Relaxed point defects in GaO3Zn3N (P3m1)

Each is one defect in a periodic cell, named by the atoms that it adds and removes. Nearby atoms may have rearranged, and its site needn't be the most stable one. Unless it was free, the lattice is the bulk crystal's, which may come from another functional.

One N vacancy (Ga9N8O27Zn27, charge +3), loosely relaxed in r2SCAN:
71
Lattice="9.6343 0 0 4.8171 8.3435 0 0 0 10.4616" pbc="T T T"
Ga 11.242 4.66 0.023
Ga 9.658 7.407 0.02
Ga 12.829 7.408 0.019
Ga 3.557 2.054 0.132
Ga 9.296 2.053 0.13
Ga 6.425 7.02 0.128
O 3.2 1.845 1.939
O 6.422 1.849 1.92
O 9.647 1.846 1.939
O 4.814 4.632 1.918
O 8.031 4.632 1.922
O 11.239 4.627 1.941
O 6.424 7.428 1.937
O 9.629 7.416 1.938
O 12.852 7.417 1.937
Zn 11.24 6.487 2.649
Zn 1.605 0.924 2.706
Zn 4.852 0.897 2.68
Zn 7.993 0.899 2.68
Zn 3.206 3.747 2.682
Zn 6.419 3.704 2.653
Zn 9.637 3.746 2.684
Zn 4.778 6.467 2.677
Zn 8.066 6.468 2.679
O 1.607 0.928 4.64
O 4.831 0.921 4.594
O 8.02 0.923 4.594
O 3.214 3.722 4.596
O 6.425 3.709 4.581
O 9.637 3.723 4.598
O 4.809 6.483 4.591
O 8.045 6.481 4.593
O 11.245 6.491 4.576
Zn 3.263 1.883 5.241
Zn 9.589 1.885 5.244
Zn 6.428 7.359 5.235
Zn 6.426 1.867 5.291
Zn 4.831 4.631 5.291
Zn 8.022 4.63 5.292
Zn 11.244 4.656 5.289
Zn 9.655 7.408 5.287
Zn 12.837 7.41 5.287
O 3.227 1.861 7.227
O 6.419 1.855 7.235
O 9.611 1.865 7.23
O 4.818 4.628 7.235
O 8.023 4.629 7.236
O 11.237 4.637 7.232
O 6.424 7.383 7.222
O 9.637 7.41 7.23
O 12.842 7.412 7.23
Zn 1.601 0.918 7.388
Zn 4.827 0.909 7.892
Zn 8.01 0.91 7.891
Zn 3.203 3.723 7.892
Zn 6.42 3.703 7.917
Zn 9.636 3.726 7.894
Zn 4.797 6.478 7.888
Zn 8.048 6.477 7.892
Zn 11.24 6.487 7.934
N 4.826 0.903 9.917
N 8.026 0.907 9.917
N 3.196 3.729 9.918
N 6.427 3.708 9.939
N 9.652 3.729 9.92
N 4.796 6.497 9.914
N 8.056 6.496 9.918
N 11.244 6.49 9.949
Ga 4.825 4.633 10.448
Ga 6.424 1.859 10.451
Ga 8.023 4.633 10.455

One N vacancy (Ga9N8O27Zn27, charge +1), loosely relaxed in r2SCAN:
71
Lattice="9.6343 0 0 4.8171 8.3435 0 0 0 10.4616" pbc="T T T"
Ga 6.424 1.865 0.006
Ga 4.829 4.627 0.007
Ga 8.023 4.63 0.005
Ga 11.24 4.644 0.007
Ga 9.642 7.408 0.005
Ga 12.837 7.409 0.005
O 3.19 1.84 1.917
O 9.657 1.839 1.919
O 6.423 1.85 1.942
O 4.816 4.635 1.943
O 8.03 4.635 1.942
O 11.24 4.631 1.946
O 6.423 7.444 1.918
O 9.633 7.416 1.943
O 12.848 7.416 1.942
Zn 4.812 0.924 2.638
Zn 8.03 0.924 2.638
Zn 3.209 3.703 2.638
Zn 6.422 3.706 2.643
Zn 9.635 3.704 2.638
Zn 4.817 6.49 2.639
Zn 8.027 6.489 2.637
Zn 11.238 6.487 2.639
Zn 1.607 0.927 2.689
O 1.609 0.928 4.618
O 4.815 0.931 4.579
O 8.038 0.932 4.579
O 3.216 3.703 4.58
O 6.427 3.709 4.581
O 9.637 3.702 4.579
O 4.827 6.494 4.579
O 8.026 6.493 4.577
O 11.243 6.49 4.578
Zn 3.225 1.861 5.284
Zn 6.427 1.857 5.268
Zn 9.63 1.861 5.285
Zn 4.823 4.637 5.269
Zn 8.033 4.637 5.269
Zn 11.245 4.639 5.268
Zn 6.428 7.408 5.285
Zn 9.64 7.417 5.267
Zn 12.848 7.417 5.266
O 6.422 1.852 7.217
O 4.818 4.633 7.218
O 8.026 4.631 7.217
O 11.238 4.633 7.214
O 9.633 7.413 7.214
O 12.844 7.413 7.212
O 3.205 1.849 7.251
O 9.643 1.846 7.255
O 6.422 7.425 7.253
Zn 1.608 0.926 7.86
Zn 4.834 0.913 7.926
Zn 8.01 0.912 7.924
Zn 3.21 3.727 7.927
Zn 6.421 3.704 7.932
Zn 9.632 3.726 7.929
Zn 4.797 6.477 7.926
Zn 8.045 6.475 7.928
Zn 11.238 6.486 7.929
N 4.813 0.915 9.938
N 8.033 0.913 9.935
N 3.202 3.708 9.938
N 6.425 3.707 9.942
N 9.645 3.709 9.939
N 4.811 6.497 9.938
N 8.035 6.495 9.939
N 11.24 6.488 9.94
Ga 3.227 1.862 10.449
Ga 9.608 1.87 10.456
Ga 6.425 7.381 10.457

One N vacancy (Ga9N8O27Zn27, charge +2, atomic moments summing to 0.5 μB), loosely relaxed in r2SCAN:
71
Lattice="9.6343 0 0 4.8171 8.3435 0 0 0 10.4616" pbc="T T T"
Ga 6.423 1.868 0.008
Ga 4.83 4.626 0.007
Ga 8.016 4.626 0.009
Ga 11.242 4.655 0.01
Ga 9.654 7.406 0.01
Ga 12.831 7.407 0.01
Ga 3.371 1.946 0.059
Ga 9.47 1.951 0.064
Ga 6.425 7.222 0.063
O 3.193 1.842 1.941
O 9.654 1.842 1.941
O 6.423 1.85 1.937
O 4.817 4.634 1.935
O 8.029 4.633 1.936
O 11.239 4.63 1.938
O 6.424 7.438 1.938
O 9.631 7.414 1.938
O 12.849 7.415 1.937
Zn 4.829 0.911 2.649
Zn 3.207 3.723 2.649
Zn 6.421 3.704 2.649
Zn 11.239 6.486 2.641
Zn 1.606 0.926 2.712
Zn 8.014 0.912 2.651
Zn 9.637 3.724 2.652
Zn 4.799 6.48 2.65
Zn 8.045 6.479 2.651
O 4.825 0.924 4.58
O 8.028 0.926 4.581
O 3.214 3.715 4.58
O 6.426 3.709 4.582
O 9.636 3.714 4.582
O 4.816 6.487 4.58
O 8.036 6.486 4.581
O 11.244 6.491 4.575
O 1.608 0.927 4.65
Zn 3.255 1.878 5.256
Zn 6.426 1.86 5.281
Zn 9.6 1.878 5.26
Zn 4.825 4.634 5.28
Zn 8.028 4.634 5.282
Zn 11.244 4.647 5.277
Zn 6.428 7.372 5.258
Zn 9.647 7.413 5.277
Zn 12.843 7.414 5.277
O 3.23 1.863 7.238
O 6.421 1.853 7.226
O 9.615 1.864 7.242
O 4.817 4.631 7.226
O 8.024 4.631 7.228
O 11.238 4.633 7.221
O 6.424 7.39 7.24
O 9.633 7.413 7.222
O 12.846 7.414 7.222
Zn 1.606 0.924 7.534
Zn 4.837 0.909 7.92
Zn 8.005 0.91 7.919
Zn 3.207 3.731 7.919
Zn 6.419 3.703 7.927
Zn 9.633 3.732 7.922
Zn 4.793 6.474 7.919
Zn 8.051 6.473 7.922
Zn 11.239 6.486 7.926
N 4.825 0.908 9.934
N 8.026 0.91 9.933
N 3.2 3.723 9.933
N 6.425 3.708 9.94
N 9.648 3.723 9.935
N 4.803 6.494 9.933
N 8.049 6.492 9.936
N 11.243 6.49 9.937

One Zn vacancy (Ga9N9O27Zn26, charge -2), relaxed in r2SCAN:
71
Lattice="9.6343 0 0 4.8171 8.3435 0 0 0 10.4616" pbc="T T T"
Ga 3.198 1.846 0.032
Ga 6.425 1.848 0.016
Ga 9.652 1.846 0.032
Ga 4.81 4.642 0.018
Ga 8.041 4.645 0.016
Ga 11.243 4.633 0.003
Ga 6.424 7.442 0.032
Ga 9.631 7.42 0.003
Ga 12.852 7.418 0.002
O 3.317 1.914 1.887
O 9.525 1.914 1.886
O 11.238 4.648 1.948
O 6.419 7.292 1.885
O 9.645 7.409 1.947
O 12.831 7.408 1.947
O 6.422 1.834 1.956
O 4.798 4.644 1.957
O 8.044 4.645 1.955
Zn 4.754 0.933 2.636
Zn 8.087 0.931 2.635
Zn 3.183 3.65 2.637
Zn 6.421 3.708 2.599
Zn 9.656 3.651 2.635
Zn 4.85 6.537 2.635
Zn 7.989 6.539 2.635
Zn 11.237 6.487 2.644
O 4.84 0.925 4.589
O 8.015 0.925 4.59
O 3.22 3.73 4.59
O 6.426 3.711 4.564
O 9.632 3.728 4.589
O 4.808 6.48 4.589
O 8.044 6.48 4.589
O 11.243 6.492 4.593
O 1.613 0.932 4.697
Zn 3.186 1.84 5.215
Zn 9.673 1.838 5.213
Zn 6.426 7.46 5.214
Zn 6.429 1.864 5.27
Zn 4.827 4.638 5.269
Zn 8.028 4.637 5.269
Zn 11.243 4.629 5.275
Zn 9.63 7.424 5.275
Zn 12.857 7.424 5.274
O 3.232 1.867 7.201
O 6.422 1.861 7.219
O 9.611 1.866 7.199
O 4.821 4.633 7.219
O 8.023 4.633 7.219
O 11.239 4.639 7.223
O 6.421 7.392 7.199
O 9.637 7.415 7.222
O 12.84 7.414 7.222
Zn 1.603 0.927 7.881
Zn 4.808 0.934 7.94
Zn 8.034 0.933 7.94
Zn 3.213 3.698 7.94
Zn 9.629 3.697 7.94
Zn 4.824 6.491 7.94
Zn 8.016 6.492 7.939
Zn 11.238 6.489 7.948
Zn 6.421 3.708 7.952
N 1.609 0.933 9.884
N 4.824 0.924 9.932
N 8.026 0.923 9.933
N 3.211 3.714 9.933
N 9.641 3.715 9.933
N 4.815 6.49 9.933
N 8.034 6.494 9.932
N 6.427 3.713 9.96
N 11.241 6.492 9.951

One Ga vacancy (Ga8N9O27Zn27, charge -3), loosely relaxed in r2SCAN:
71
Lattice="9.6343 0 0 4.8171 8.3435 0 0 0 10.4616" pbc="T T T"
Ga 4.82 4.642 0.001
O 3.233 1.865 1.946
O 6.388 1.864 1.947
O 8.002 4.65 1.947
O 11.256 4.652 1.947
O 6.422 7.388 1.946
O 9.627 7.416 1.947
O 12.832 7.385 1.947
O 4.813 4.636 1.967
O 9.628 1.843 2.391
Zn 1.607 0.923 2.543
Zn 8.014 0.921 2.539
Zn 9.63 3.701 2.531
Zn 4.809 0.926 2.624
Zn 3.194 3.702 2.625
Zn 6.43 3.7 2.626
Zn 4.81 6.504 2.625
Zn 8.021 6.486 2.622
Zn 11.231 6.486 2.624
O 1.665 0.896 4.565
O 4.814 0.927 4.579
O 7.966 0.896 4.563
O 3.215 3.715 4.581
O 6.416 3.714 4.582
O 9.633 3.778 4.559
O 4.814 6.488 4.581
O 8.028 6.493 4.578
O 11.234 6.493 4.579
Zn 9.633 1.857 5.081
Zn 3.204 1.853 5.286
Zn 6.428 1.852 5.286
Zn 4.817 4.64 5.285
Zn 8.039 4.635 5.285
Zn 11.228 4.635 5.284
Zn 6.424 7.429 5.285
Zn 9.632 7.42 5.281
Zn 12.842 7.43 5.284
O 9.626 1.856 7.069
O 3.208 1.867 7.214
O 6.409 1.864 7.213
O 4.813 4.64 7.221
O 8.015 4.639 7.214
O 11.242 4.637 7.213
O 6.411 7.415 7.213
O 9.627 7.42 7.219
O 12.842 7.412 7.212
Zn 4.805 0.938 7.962
Zn 1.519 0.973 8.011
Zn 8.091 0.971 8.008
Zn 9.627 3.622 8.011
Zn 3.197 3.707 7.955
Zn 6.426 3.705 7.954
Zn 4.809 6.502 7.955
Zn 8.011 6.489 7.964
Zn 11.239 6.485 7.961
N 1.683 0.89 9.918
N 7.951 0.89 9.918
N 9.636 3.799 9.92
N 4.813 0.941 9.956
N 3.225 3.724 9.954
N 6.411 3.718 9.951
N 4.812 6.484 9.952
N 8.018 6.489 9.956
N 11.242 6.489 9.955
Ga 3.169 1.842 10.42
Ga 6.46 1.837 10.422
Ga 8.064 4.61 10.423
Ga 11.202 4.613 10.422
Ga 9.628 7.42 10.426
Ga 6.414 7.468 10.422
Ga 12.843 7.468 10.422

One Ga vacancy (Ga8N9O27Zn27, charge -2, atomic moments summing to 0.7 μB), loosely relaxed in r2SCAN:
71
Lattice="9.6343 0 0 4.8171 8.3435 0 0 0 10.4616" pbc="T T T"
Ga 6.424 1.888 0.004
Ga 4.815 4.638 0.01
Ga 12.868 7.403 0.004
O 3.227 1.863 1.942
O 8.006 4.653 1.945
O 11.252 4.651 1.941
O 6.424 7.393 1.945
O 9.634 7.421 1.947
O 6.396 1.863 1.953
O 4.813 4.636 1.967
O 12.836 7.393 1.953
O 9.613 1.838 2.302
Zn 9.628 3.691 2.545
Zn 1.592 0.93 2.557
Zn 4.804 0.927 2.636
Zn 8.014 0.921 2.592
Zn 3.193 3.703 2.631
Zn 6.432 3.711 2.64
Zn 4.82 6.5 2.639
Zn 8.026 6.489 2.63
Zn 11.229 6.482 2.636
O 1.655 0.902 4.564
O 4.817 0.929 4.584
O 7.972 0.899 4.588
O 3.216 3.715 4.582
O 6.418 3.713 4.588
O 9.634 3.769 4.557
O 4.815 6.488 4.587
O 8.031 6.495 4.58
O 11.238 6.494 4.584
Zn 9.636 1.861 5.094
Zn 3.204 1.855 5.281
Zn 6.423 1.856 5.291
Zn 4.817 4.639 5.288
Zn 8.041 4.638 5.281
Zn 11.23 4.634 5.279
Zn 6.427 7.429 5.282
Zn 9.634 7.42 5.282
Zn 12.844 7.421 5.29
O 9.626 1.862 7.083
O 3.21 1.868 7.213
O 6.413 1.862 7.227
O 4.814 4.638 7.227
O 8.015 4.641 7.212
O 11.246 4.638 7.211
O 6.413 7.416 7.213
O 9.632 7.422 7.222
O 12.844 7.414 7.227
Zn 4.801 0.936 7.949
Zn 8.088 0.969 7.93
Zn 4.819 6.497 7.949
Zn 11.236 6.48 7.95
Zn 1.539 0.972 7.968
Zn 9.63 3.649 7.982
Zn 3.199 3.708 7.951
Zn 6.427 3.713 7.95
Zn 8.017 6.49 7.954
N 7.858 0.831 9.858
N 1.692 0.876 9.885
N 4.825 0.939 9.95
N 9.626 3.805 9.898
N 11.248 6.499 9.95
N 3.221 3.722 9.954
N 6.417 3.73 9.954
N 4.827 6.479 9.954
N 8.025 6.497 9.951
Ga 3.163 1.853 10.437
Ga 8.065 4.628 10.433
Ga 11.202 4.604 10.432
Ga 9.629 7.418 10.44
Ga 6.426 7.456 10.436

One interstitial O atom (Ga9N9O28Zn27, charge -2), relaxed in r2SCAN:
73
Lattice="9.6343 0 0 4.8171 8.3435 0 0 0 10.4616" pbc="T T T"
Ga 3.191 1.842 0.049
Ga 6.45 1.842 0.047
Ga 8.047 4.644 0.005
Ga 11.227 4.646 0.007
Ga 4.818 4.666 0.044
Ga 9.635 7.401 0.006
O 9.633 1.965 1.835
O 6.519 7.356 1.835
O 12.745 7.356 1.831
O 8.032 4.636 1.948
O 11.233 4.636 1.949
O 9.632 7.408 1.949
O 3.17 1.829 1.99
O 6.462 1.827 1.99
O 4.815 4.68 1.988
Zn 4.814 0.928 2.649
Zn 3.212 3.704 2.649
Zn 6.418 3.704 2.648
Zn 8.025 6.487 2.65
Zn 11.24 6.488 2.649
Zn 1.516 0.873 2.741
Zn 8.105 0.879 2.746
Zn 9.632 3.704 2.65
Zn 4.814 6.572 2.747
O 14.439 8.33 3.591
O 4.82 0.926 4.588
O 3.212 3.711 4.589
O 6.426 3.71 4.587
O 9.64 3.702 4.591
O 8.024 6.5 4.59
O 11.26 6.501 4.59
O 1.822 1.059 4.769
O 7.813 1.073 4.785
O 4.833 6.223 4.786
Zn 12.975 7.49 5.149
Zn 9.637 1.734 5.166
Zn 6.314 7.483 5.158
Zn 8.024 4.636 5.255
Zn 11.251 4.64 5.259
Zn 9.643 7.423 5.259
Zn 3.342 1.929 5.403
Zn 6.29 1.934 5.413
Zn 4.82 4.476 5.418
O 9.635 1.852 7.178
O 8.012 4.626 7.209
O 11.254 4.627 7.212
O 6.421 7.419 7.172
O 9.633 7.433 7.212
O 12.847 7.417 7.167
O 3.256 1.88 7.336
O 6.374 1.882 7.346
O 4.817 4.58 7.349
Zn 1.599 0.923 7.882
Zn 8.032 0.921 7.877
Zn 9.632 3.694 7.886
Zn 4.815 6.496 7.877
Zn 8.014 6.495 7.885
Zn 11.253 6.497 7.885
Zn 4.813 0.899 8.03
Zn 3.184 3.719 8.029
Zn 6.447 3.722 8.032
N 1.612 0.932 9.897
N 8.028 0.929 9.895
N 9.638 3.725 9.89
N 4.82 6.49 9.896
N 8.044 6.482 9.889
N 11.226 6.483 9.889
N 4.82 0.927 10.025
N 3.211 3.711 10.024
N 6.427 3.712 10.026
Ga 9.635 1.864 10.419
Ga 6.433 7.415 10.419
Ga 12.838 7.413 10.418

One interstitial O atom (Ga9N9O28Zn27, charge -1, atomic moments summing to 0.9 μB), relaxed in r2SCAN:
73
Lattice="9.6343 0 0 4.8171 8.3435 0 0 0 10.4616" pbc="T T T"
Ga 3.208 1.853 0.012
Ga 6.453 1.853 0.034
Ga 8.049 4.646 0
Ga 11.237 4.643 0.009
Ga 4.829 4.667 0.037
Ga 9.635 7.413 0.013
O 9.655 1.955 1.848
O 8.038 4.641 1.946
O 6.517 7.392 1.856
O 12.807 7.399 1.917
O 6.476 1.839 1.98
O 3.209 1.854 1.963
O 11.243 4.644 1.954
O 4.829 4.698 1.983
O 9.644 7.414 1.958
Zn 4.84 0.933 2.638
Zn 3.23 3.728 2.637
Zn 6.423 3.713 2.638
Zn 9.638 3.717 2.645
Zn 8.037 6.49 2.646
Zn 1.601 0.929 2.667
Zn 8.125 0.912 2.73
Zn 11.248 6.493 2.655
Zn 4.849 6.595 2.743
O 0.126 0.098 3.653
O 4.803 0.904 4.58
O 3.19 3.703 4.58
O 6.407 3.697 4.582
O 9.608 3.656 4.589
O 7.979 6.484 4.59
O 11.194 6.457 4.597
O 1.822 1.035 4.713
O 7.799 0.952 4.716
O 4.742 6.285 4.726
Zn 9.602 1.724 5.189
Zn 6.307 7.444 5.2
Zn 8.011 4.62 5.263
Zn 11.212 4.6 5.274
Zn 9.596 7.403 5.276
Zn 12.837 7.406 5.262
Zn 3.35 1.93 5.37
Zn 6.31 1.9 5.365
Zn 4.804 4.517 5.366
O 9.621 1.835 7.17
O 8.011 4.623 7.211
O 11.245 4.625 7.223
O 6.404 7.412 7.179
O 9.63 7.424 7.225
O 12.826 7.403 7.231
O 3.243 1.872 7.29
O 6.386 1.871 7.297
O 4.814 4.595 7.3
Zn 1.596 0.92 7.885
Zn 8.022 0.918 7.916
Zn 9.625 3.685 7.892
Zn 4.809 6.487 7.92
Zn 8.008 6.489 7.897
Zn 11.227 6.479 7.943
Zn 4.816 0.902 8.007
Zn 3.192 3.719 8.007
Zn 6.432 3.713 8.006
N 1.62 0.938 9.895
N 8.039 0.93 9.925
N 9.645 3.727 9.896
N 4.829 6.501 9.929
N 8.049 6.488 9.9
N 11.241 6.495 9.947
N 4.832 0.932 10.002
N 3.222 3.72 10.003
N 6.432 3.716 10.003
Ga 9.647 1.87 10.419
Ga 6.446 7.424 10.423
Ga 12.856 7.421 10.46

One interstitial N atom (Ga9N10O27Zn27, charge +1, atomic moments summing to 1.5 μB), loosely relaxed in r2SCAN:
73
Lattice="9.6343 0 0 4.8171 8.3435 0 0 0 10.4616" pbc="T T T"
Ga 3.219 1.852 0.016
Ga 6.196 1.992 0.027
Ga 4.823 4.633 0.019
Ga 8.056 4.624 0.025
Ga 11.255 4.63 0.016
Ga 6.476 7.391 0.023
Ga 9.662 7.408 0.025
Ga 9.889 1.929 0.181
Ga 12.912 7.165 0.179
O 6.46 1.83 1.914
O 3.246 1.846 1.959
O 4.838 4.608 1.96
O 8.062 4.614 1.962
O 11.262 4.621 1.96
O 6.458 7.393 1.966
O 9.668 7.393 1.962
O 9.729 1.863 2.076
O 12.885 7.326 2.075
Zn 4.837 0.896 2.642
Zn 8.077 0.896 2.629
Zn 6.455 3.701 2.64
Zn 1.697 0.874 2.715
Zn 3.226 3.696 2.672
Zn 9.664 3.739 2.715
Zn 4.907 6.432 2.72
Zn 11.226 6.443 2.717
Zn 8.062 6.466 2.671
O 1.658 0.889 4.636
O 4.818 0.897 4.568
O 8.053 0.916 4.585
O 3.231 3.7 4.61
O 6.448 3.729 4.567
O 9.665 3.72 4.638
O 4.878 6.467 4.639
O 8.059 6.474 4.608
O 11.248 6.461 4.639
Zn 6.412 1.866 5.166
Zn 9.693 1.851 5.227
Zn 12.881 7.374 5.227
Zn 3.25 1.849 5.308
Zn 4.842 4.611 5.312
Zn 8.048 4.629 5.311
Zn 6.474 7.392 5.348
Zn 9.653 7.407 5.313
Zn 11.275 4.618 5.354
O 6.323 1.912 7.104
O 9.663 1.847 7.188
O 3.201 1.853 7.247
O 12.865 7.388 7.186
O 4.812 4.641 7.251
O 8.043 4.615 7.256
O 11.241 4.632 7.292
O 6.447 7.4 7.286
O 9.657 7.411 7.258
Zn 7.974 0.954 7.504
Zn 4.81 0.926 7.932
Zn 6.42 3.711 7.933
Zn 1.604 0.918 7.953
Zn 3.22 3.699 7.958
Zn 9.638 3.673 7.959
Zn 4.823 6.491 7.955
Zn 8.058 6.468 7.969
Zn 11.27 6.499 7.959
N 7.614 1.16 9.437
N 4.778 0.908 9.95
N 1.665 0.898 9.966
N 3.227 3.703 9.973
N 9.659 3.682 9.981
N 6.424 3.764 9.952
N 4.876 6.457 9.967
N 8.077 6.466 9.976
N 11.279 6.488 9.981
N 8.395 0.721 10.363

One interstitial N atom (Ga9N10O27Zn27, charge +3), loosely relaxed in r2SCAN:
73
Lattice="9.6343 0 0 4.8171 8.3435 0 0 0 10.4616" pbc="T T T"
Ga 6.421 1.864 0.001
Ga 11.244 4.686 0.028
Ga 9.657 7.425 0.017
Ga 12.83 7.427 0.019
Ga 3.564 2.088 0.22
Ga 9.267 2.098 0.22
Ga 6.426 6.967 0.175
O 6.42 1.861 1.937
O 4.814 4.639 1.914
O 8.025 4.637 1.912
O 11.238 4.642 1.949
O 9.637 7.431 1.935
O 12.841 7.434 1.937
O 3.219 1.87 2.03
O 9.622 1.875 2.027
O 6.425 7.438 1.967
Zn 1.601 0.942 2.736
Zn 4.87 0.897 2.711
Zn 7.968 0.899 2.711
Zn 6.418 3.714 2.655
Zn 3.205 3.787 2.712
Zn 9.635 3.791 2.713
Zn 4.753 6.47 2.657
Zn 8.09 6.469 2.659
Zn 11.24 6.5 2.661
O 4.849 0.914 4.619
O 8.005 0.919 4.619
O 3.207 3.743 4.618
O 6.423 3.711 4.586
O 9.643 3.746 4.618
O 4.774 6.465 4.565
O 8.082 6.46 4.567
O 11.246 6.497 4.587
O 1.611 0.922 4.684
Zn 6.43 7.293 5.123
Zn 3.298 1.907 5.218
Zn 9.561 1.908 5.213
Zn 6.426 1.876 5.325
Zn 4.831 4.634 5.308
Zn 8.018 4.63 5.306
Zn 11.244 4.671 5.318
Zn 9.656 7.407 5.306
Zn 12.836 7.411 5.305
Zn 1.606 0.845 7.138
O 6.424 7.281 7.081
O 3.227 1.85 7.197
O 9.617 1.85 7.193
O 8.034 4.605 7.249
O 9.63 7.417 7.249
O 6.421 1.838 7.267
O 4.805 4.608 7.251
O 11.239 4.633 7.26
O 12.853 7.418 7.25
Zn 4.809 0.917 7.931
Zn 8.033 0.919 7.93
Zn 3.194 3.691 7.923
Zn 6.418 3.696 7.925
Zn 9.647 3.691 7.911
Zn 4.814 6.472 7.889
Zn 8.032 6.47 7.878
Zn 11.241 6.492 7.939
N 1.555 0.474 9.303
N 3.204 3.746 9.949
N 6.423 3.714 9.944
N 9.645 3.751 9.94
N 4.794 6.492 9.927
N 8.057 6.492 9.916
N 4.815 0.934 9.958
N 8.027 0.937 9.957
N 11.245 6.513 9.95
N 1.603 1.341 10.056
Ga 4.822 4.638 10.441
Ga 8.02 4.638 10.439

One interstitial N atom (Ga9N10O27Zn27, charge -1), loosely relaxed in r2SCAN:
73
Lattice="9.6343 0 0 4.8171 8.3435 0 0 0 10.4616" pbc="T T T"
Ga 6.355 1.846 0.033
Ga 4.755 4.635 0.02
Ga 7.979 4.643 0.018
Ga 11.181 4.644 0.01
Ga 9.562 7.428 0.027
Ga 12.78 7.418 0.009
O 3.083 1.865 1.865
O 9.48 1.902 1.863
O 6.346 7.337 1.861
O 6.304 1.829 1.963
O 4.743 4.616 1.957
O 7.965 4.641 1.958
O 11.176 4.648 1.955
O 9.535 7.43 1.969
O 12.773 7.422 1.952
Zn 1.424 0.896 2.486
Zn 3.131 3.668 2.645
Zn 6.359 3.683 2.639
Zn 9.57 3.706 2.649
Zn 7.93 0.942 2.666
Zn 4.751 6.49 2.65
Zn 7.926 6.509 2.698
Zn 11.15 6.512 2.651
Zn 4.597 0.937 2.769
O 2.884 0.659 4.342
N 1.388 0.606 4.373
O 8.173 0.916 4.588
O 5.221 0.952 4.622
O 3.203 3.709 4.59
O 6.44 3.707 4.585
O 9.658 3.68 4.589
O 4.663 6.365 4.576
O 7.976 6.363 4.625
O 11.153 6.494 4.589
Zn 9.495 7.496 5.216
Zn 9.851 1.815 5.273
Zn 4.833 4.585 5.291
Zn 8.068 4.569 5.305
Zn 11.238 4.655 5.273
Zn 6.298 7.255 5.285
Zn 12.772 7.419 5.252
Zn 6.697 1.907 5.352
Zn 3.654 1.989 5.415
O 9.606 1.868 7.23
O 4.79 4.616 7.235
O 7.991 4.614 7.247
O 11.204 4.653 7.224
O 6.37 7.365 7.24
O 9.575 7.426 7.192
O 12.788 7.416 7.214
O 3.215 1.881 7.28
O 6.418 1.878 7.274
Zn 1.583 0.901 7.874
Zn 8.017 0.915 7.945
Zn 9.609 3.713 7.942
Zn 4.741 6.475 7.94
Zn 8.001 6.476 7.932
Zn 11.169 6.509 7.937
Zn 4.822 0.904 7.953
Zn 3.162 3.743 7.959
Zn 6.39 3.717 7.995
N 1.538 0.921 9.899
N 4.76 0.927 9.944
N 7.959 0.923 9.944
N 3.15 3.723 9.948
N 9.582 3.723 9.94
N 4.742 6.482 9.94
N 7.979 6.486 9.934
N 6.368 3.71 9.991
N 11.168 6.5 9.956
Ga 3.145 1.856 10.417
Ga 9.565 1.862 10.412
Ga 6.362 7.403 10.412

One interstitial N atom (Ga9N10O27Zn27, charge -3), loosely relaxed in r2SCAN:
73
Lattice="9.6343 0 0 4.8171 8.3435 0 0 0 10.4616" pbc="T T T"
Ga 11.259 4.657 0.004
Ga 12.849 7.417 0.005
Ga 6.372 1.861 0.063
Ga 8.01 4.702 0.055
O 3.212 2.01 1.69
O 6.292 7.349 1.683
O 9.612 1.876 1.898
O 4.794 4.659 1.929
O 11.25 4.652 1.943
O 9.694 7.394 1.873
O 12.841 7.414 1.945
O 6.332 1.858 1.988
O 7.993 4.741 1.984
Zn 1.565 0.95 2.516
Zn 7.97 0.949 2.592
Zn 3.21 3.676 2.633
Zn 6.411 3.73 2.628
Zn 9.594 3.759 2.591
Zn 4.848 6.52 2.632
Zn 11.221 6.505 2.65
Zn 4.526 0.867 2.774
Zn 7.942 6.766 2.775
N 2.801 0.231 3.694
O 8.094 0.921 4.528
O 9.682 3.669 4.526
O 3.279 3.641 4.568
O 6.47 3.701 4.571
O 11.359 6.429 4.579
O 4.917 6.492 4.567
O 5.13 0.902 4.692
O 8.239 6.246 4.694
Zn 3.211 1.641 5.147
Zn 4.861 4.629 5.23
Zn 11.292 4.559 5.223
Zn 9.692 7.402 5.22
Zn 12.94 7.424 5.223
Zn 6.618 7.556 5.152
Zn 6.563 1.897 5.345
Zn 9.465 1.958 5.444
Zn 8.08 4.513 5.352
O 1.412 1.079 5.711
O 3.37 1.898 7.216
O 4.85 4.63 7.174
O 11.239 4.633 7.179
O 6.468 7.282 7.206
O 9.706 7.393 7.199
O 12.853 7.436 7.178
O 6.458 1.897 7.275
O 8.024 4.611 7.281
O 9.397 1.998 7.439
Zn 1.574 0.962 7.677
Zn 4.864 0.903 7.88
Zn 3.237 3.707 7.854
Zn 4.837 6.487 7.852
Zn 8.083 6.491 7.875
Zn 11.282 6.472 7.918
Zn 7.959 0.886 8.027
Zn 6.42 3.725 7.993
Zn 9.646 3.8 8.024
N 1.581 0.958 9.759
N 4.778 6.493 9.848
N 4.827 0.929 9.883
N 3.205 3.763 9.851
N 8.045 6.509 9.88
N 11.252 6.5 9.919
N 7.994 0.937 10.023
N 6.416 3.728 10
N 9.625 3.762 10.022
Ga 3.2 1.881 10.292
Ga 6.405 7.437 10.288
Ga 9.636 1.871 10.389
Ga 4.793 4.667 10.445
Ga 9.637 7.432 10.438
